Relaxed surfaces of TlTi2Te2O (P4/mmm)

Miller indices refer to the conventional cell with roughly a = 4.1 Å, c = 8.4 Å. A slab's termination, or an adsorbate's site, needn't be the most stable one. Unless it was free, the lattice is the bulk crystal's, which may come from another functional.

A (111) slab (16 O, 32 Te, 32 Ti and 16 Tl atoms, net moment 0.5 μB), relaxed in r2SCAN with the first 36 atoms held:
96
Lattice="11.7572 0 0 0 17.6753 0 0 0 25.5873" pbc="T T F"
Ti 1.492 3.278 11.422
Ti 4.386 3.278 11.422
Ti 7.371 3.278 11.422
Ti 10.265 3.278 11.422
Tl 2.939 7.701 11.433
Tl 8.818 7.701 11.433
Ti 1.492 12.124 11.444
Ti 4.386 12.124 11.444
Ti 7.371 12.124 11.444
Ti 10.265 12.124 11.444
Tl 0 16.539 11.433
Tl 5.879 16.539 11.433
Te 0 5.646 12.141
Te 5.879 5.646 12.141
Te 2.939 14.503 12.134
Te 8.818 14.503 12.134
O 2.939 3.751 12.794
O 8.818 3.751 12.794
O 0 12.589 12.794
O 5.879 12.589 12.794
Te 0 1.857 13.446
Te 5.879 1.857 13.446
Te 2.939 10.674 13.453
Te 8.818 10.674 13.453
Ti 1.492 13.054 14.143
Ti 4.386 13.054 14.143
Ti 7.371 13.054 14.143
Ti 10.265 13.054 14.143
Ti 1.492 4.224 14.166
Ti 4.386 4.224 14.166
Ti 7.371 4.224 14.166
Ti 10.265 4.224 14.166
Tl 0 8.639 14.155
Tl 5.879 8.639 14.155
Tl 2.939 17.476 14.155
Tl 8.818 17.476 14.155
Tl 3.162 0.612 5.715
Tl 11.715 9.097 5.947
Te 11.651 1.33 6.824
Te 6.304 1.06 6.939
Te 3.21 9.643 7.009
Te 8.483 9.587 7.113
O 3.063 2.1 7.542
O 11.731 10.83 7.566
Tl 9.054 16.952 7.684
Tl 5.763 7.681 8
Ti 4.517 2.236 8.739
Ti 1.433 11.049 8.74
Ti 1.644 2.339 8.758
Ti 10.279 11.037 8.762
Ti 7.468 2.41 8.919
Ti 10.392 2.415 8.857
Ti 4.354 11.089 8.898
Ti 7.316 11.094 8.939
Te 8.885 4.715 9.246
Te 5.854 13.41 9.228
Te 2.991 4.716 9.4
Te 11.74 13.479 9.413
O 0.066 2.817 10.055
O 5.93 2.805 10.065
O 2.908 11.604 10.081
O 8.818 11.608 10.089
Te 2.961 0.865 10.706
Te 8.891 0.853 10.668
Te 5.845 9.673 10.765
Te 11.75 9.717 10.772
Te 5.871 15.461 14.816
Te 11.723 15.504 14.822
Te 3.013 6.649 14.919
Te 8.839 6.637 14.881
O 0.051 4.697 15.522
O 5.944 4.685 15.533
O 2.94 13.569 15.498
O 8.787 13.574 15.507
Te 8.87 2.787 16.187
Te 5.862 11.698 16.175
Te 3.006 2.787 16.342
Te 11.732 11.767 16.359
Ti 1.438 14.083 16.649
Ti 1.59 5.092 16.668
Ti 4.513 5.088 16.73
Ti 10.233 14.088 16.69
Ti 7.523 5.164 16.829
Ti 10.396 5.266 16.848
Ti 4.401 14.14 16.825
Ti 7.311 14.128 16.848
Tl 11.642 17.496 17.587
Tl 3.175 8.226 17.903
O 8.941 5.402 18.045
O 5.852 14.348 18.022
Te 2.604 15.59 18.474
Te 0.426 6.443 18.649
Te 9.089 15.535 18.578
Te 5.773 6.173 18.763
Tl 5.837 16.08 19.641
Tl 9.041 6.89 19.872
